Relaxed structures: I-42d ZnSiAs2(110) on Fm-3m PbSe(110)

2 cells of ZnSiAs2(110) on 3 of PbSe(110), with [1-10] along [1-1-2]; the film is strained by −2.4% and −4.8% in the plane and +2.0% along its normal. The learned potential PET-MAD placed the film on the substrate, for up to three pairs of terminations. DFT then relaxed up to 6 Å on each side of the interface, with the rest of the substrate held and the rest of the film rigid, and the same atoms of each slab alone.

The interface (48 As, 33 Pb, 33 Se, 24 Si and 24 Zn atoms), relaxed in r2SCAN+rVV10:
162
Lattice="4.3452 6.145 0 -8.6904 6.145 0 0 0 60.48" pbc="T T F"
Se -0.003 2.987 6.736
Se -4.348 9.132 6.736
Se -0.003 9.132 6.736
Pb 0.002 0.197 6.774
Pb -4.344 6.342 6.774
Pb 0.002 6.342 6.774
Pb -2.175 3.083 8.68
Pb 2.17 3.083 8.68
Se -6.516 6.138 8.704
Se -2.171 6.138 8.704
Se 2.174 6.138 8.704
Pb -2.175 9.228 8.68
Pb 0.001 0.026 11.088
Se 0.002 3.039 11.088
Pb -4.344 6.171 11.088
Pb 0.001 6.171 11.088
Se -4.343 9.184 11.088
Se 0.002 9.185 11.088
Pb -2.173 3.072 13.17
Pb 2.173 3.073 13.17
Se -6.518 6.145 13.17
Se -2.173 6.145 13.17
Se 2.173 6.145 13.17
Pb -2.173 9.217 13.17
Pb 0 0 15.342
Se -4.345 3.072 15.342
Se 0 3.072 15.342
Pb -4.345 6.145 15.342
Pb 0 6.145 15.342
Se -4.345 9.217 15.342
Pb -2.173 3.072 17.515
Pb 2.173 3.073 17.515
Se -6.518 6.145 17.515
Se -2.173 6.145 17.515
Se 2.173 6.145 17.515
Pb -2.173 9.217 17.515
Pb 0 0 19.688
Se -4.345 3.072 19.688
Se 0 3.072 19.688
Pb -4.345 6.145 19.688
Pb 0 6.145 19.688
Se -4.345 9.217 19.688
Pb -2.173 3.072 21.86
Pb 2.173 3.073 21.86
Se -6.518 6.145 21.86
Se -2.173 6.145 21.86
Se 2.173 6.145 21.86
Pb -2.173 9.217 21.86
Se -0.139 3.078 24.01
Se -4.344 9.199 24.008
Se -4.228 3.098 24.064
Pb -0.02 6.144 24.1
Pb 4.322 6.122 24.054
Pb -4.329 6.191 24.071
Pb -2.174 3.091 26.047
Se 2.233 6.152 26.025
Pb -2.331 9.201 26.17
Se -2.152 6.127 26.337
Pb 1.888 3.045 26.532
Se -6.481 6.176 26.505
Se -4.474 9.298 27.934
Pb 0.072 6.691 28.309
Pb 4.319 6.157 28.364
Pb -4.424 6.592 28.935
Se 0.486 2.94 29.172
Se -1.185 9.13 29.165
As -6.93 5.886 30.751
As -0.751 5.858 30.872
As -2.757 2.435 31.01
Si -7.211 8.163 31.069
As -4.921 8.702 31.099
Si -0.696 8.133 31.206
Zn -2.732 4.769 31.468
Zn -4.598 11.035 31.535
As 0.413 2.719 33.04
Zn 0.262 5.095 32.98
Si -1.768 1.951 33.078
Zn -6.306 5.131 33.057
As -1.82 8.903 33.106
As -3.998 5.758 33.234
As 2.578 5.769 33.171
Si -3.988 8.078 33.151
Zn 1.406 2.005 35.13
As -2.818 2.687 35.065
Zn -0.749 8.133 35.14
As -5.019 8.849 35.111
Si -2.911 4.995 35.166
As -0.714 5.746 35.157
As -7.275 5.773 35.195
Si -5.112 11.155 35.157
As -3.985 5.745 37.106
As 2.533 5.745 37.106
Zn -1.842 1.973 37.157
As 0.406 2.735 37.211
Si -6.179 5.037 37.161
Si 0.339 5.037 37.161
Zn -4.015 8.118 37.157
As -1.766 8.88 37.211
As -7.201 5.807 39.123
As -0.683 5.807 39.123
As -2.896 2.67 39.227
Zn -2.929 5.042 39.173
Si -7.264 8.11 39.176
Si -0.746 8.11 39.176
As -5.068 8.815 39.227
Zn -5.102 11.187 39.173
As 0.36 2.672 41.138
As -1.812 8.818 41.138
Si -1.834 1.964 41.193
Zn -6.187 5.046 41.189
Zn 0.331 5.046 41.189
As -3.939 5.807 41.243
As 2.579 5.807 41.243
Si -4.006 8.11 41.193
As -2.856 2.735 43.155
Si -2.919 5.037 43.208
Zn -7.274 8.115 43.205
Zn -0.756 8.115 43.205
As -5.028 8.88 43.155
Si -5.091 11.182 43.208
As -7.241 5.742 43.259
As -0.723 5.743 43.259
Zn -1.842 1.973 45.221
Si -6.179 5.037 45.225
Si 0.339 5.037 45.225
As -3.985 5.745 45.17
As 2.533 5.745 45.17
Zn -4.015 8.118 45.221
As 0.406 2.735 45.275
As -1.766 8.88 45.275
Zn -2.929 5.042 47.237
As -7.201 5.807 47.186
As -0.683 5.807 47.186
Si -7.264 8.11 47.24
Si -0.746 8.11 47.24
Zn -5.102 11.187 47.237
As -2.896 2.67 47.291
As -5.068 8.815 47.291
Si -1.833 1.945 49.231
As 0.367 2.667 49.236
Zn -6.162 5.05 49.22
Zn 0.356 5.05 49.22
Si -4.005 8.09 49.231
As -1.806 8.812 49.236
As -3.903 5.784 49.306
As 2.615 5.784 49.306
As -2.888 2.732 51.159
As -5.061 8.877 51.159
Si -2.854 5.046 51.303
As -7.167 5.788 51.31
As -0.65 5.788 51.31
Si -5.027 11.191 51.303
Zn 1.34 2.057 51.445
Zn -0.833 8.202 51.445
Zn -1.506 1.793 52.839
Si -5.847 4.641 52.848
Si 0.671 4.641 52.848
Zn -3.678 7.938 52.839
As -3.806 5.583 53.387
As 2.712 5.583 53.387
As 0.518 2.612 53.752
As -1.655 8.757 53.752

The strained slab of I-42d ZnSiAs2(110) alone (48 As, 24 Si and 24 Zn atoms), relaxed in r2SCAN+rVV10:
96
Lattice="4.3452 6.145 0 -8.6904 6.145 0 0 0 38.4" pbc="T T F"
As -7.074 5.694 7.633
As -0.556 5.694 7.633
As -2.726 2.503 7.996
As -4.899 8.648 7.996
Zn -2.579 4.856 8.544
Si -6.946 7.723 8.544
Si -0.429 7.723 8.544
Zn -4.751 11.001 8.544
Zn -6.272 5.157 9.953
Zn 0.246 5.157 9.953
Si -1.777 1.974 10.081
As 0.424 2.737 10.072
Si -3.949 8.119 10.081
As -1.749 8.882 10.072
As -3.973 5.803 10.221
As 2.545 5.803 10.221
As -2.812 2.723 12.071
As -4.984 8.868 12.071
Si -2.925 5.029 12.163
As -7.241 5.748 12.158
As -0.723 5.748 12.158
Zn -7.247 8.138 12.166
Zn -0.729 8.138 12.166
Si -5.098 11.174 12.163
As -3.984 5.76 14.105
As 2.534 5.76 14.105
Zn -1.841 1.988 14.156
As 0.407 2.749 14.21
Si -6.178 5.052 14.16
Si 0.34 5.052 14.16
Zn -4.014 8.133 14.156
As -1.766 8.894 14.21
As -7.2 5.822 16.122
As -0.682 5.822 16.122
As -2.895 2.685 16.227
Zn -2.928 5.057 16.172
Si -7.263 8.124 16.175
Si -0.746 8.124 16.175
As -5.068 8.83 16.227
Zn -5.101 11.202 16.172
As 0.361 2.687 18.137
As -1.812 8.832 18.137
Si -1.833 1.979 18.192
Zn -6.187 5.06 18.188
Zn 0.331 5.06 18.188
As -3.938 5.822 18.242
As 2.58 5.822 18.242
Si -4.006 8.124 18.192
As -2.855 2.749 20.154
Si -2.918 5.052 20.207
Zn -7.274 8.129 20.204
Zn -0.756 8.129 20.204
As -5.028 8.894 20.154
Si -5.091 11.197 20.207
As -7.24 5.757 20.259
As -0.723 5.757 20.259
Zn -1.841 1.988 22.22
Si -6.178 5.052 22.224
Si 0.34 5.052 22.224
As -3.984 5.76 22.169
As 2.534 5.76 22.169
Zn -4.014 8.133 22.22
As 0.407 2.749 22.274
As -1.766 8.894 22.274
Zn -2.928 5.057 24.236
As -7.2 5.822 24.186
As -0.682 5.822 24.186
Si -7.263 8.124 24.239
Si -0.746 8.124 24.239
Zn -5.101 11.202 24.236
As -2.895 2.685 24.29
As -5.068 8.83 24.29
Si -1.832 1.959 26.23
As 0.367 2.681 26.235
Zn -6.161 5.064 26.219
Zn 0.357 5.064 26.219
Si -4.005 8.104 26.23
As -1.805 8.826 26.235
As -3.902 5.799 26.305
As 2.615 5.799 26.305
As -2.888 2.746 28.158
As -5.06 8.892 28.158
Si -2.854 5.061 28.302
As -7.167 5.803 28.309
As -0.649 5.803 28.309
Si -5.026 11.206 28.302
Zn 1.34 2.072 28.444
Zn -0.832 8.217 28.444
Zn -1.505 1.808 29.838
Si -5.846 4.655 29.847
Si 0.671 4.655 29.847
Zn -3.678 7.953 29.838
As -3.805 5.597 30.386
As 2.713 5.597 30.386
As 0.519 2.626 30.751
As -1.654 8.771 30.751
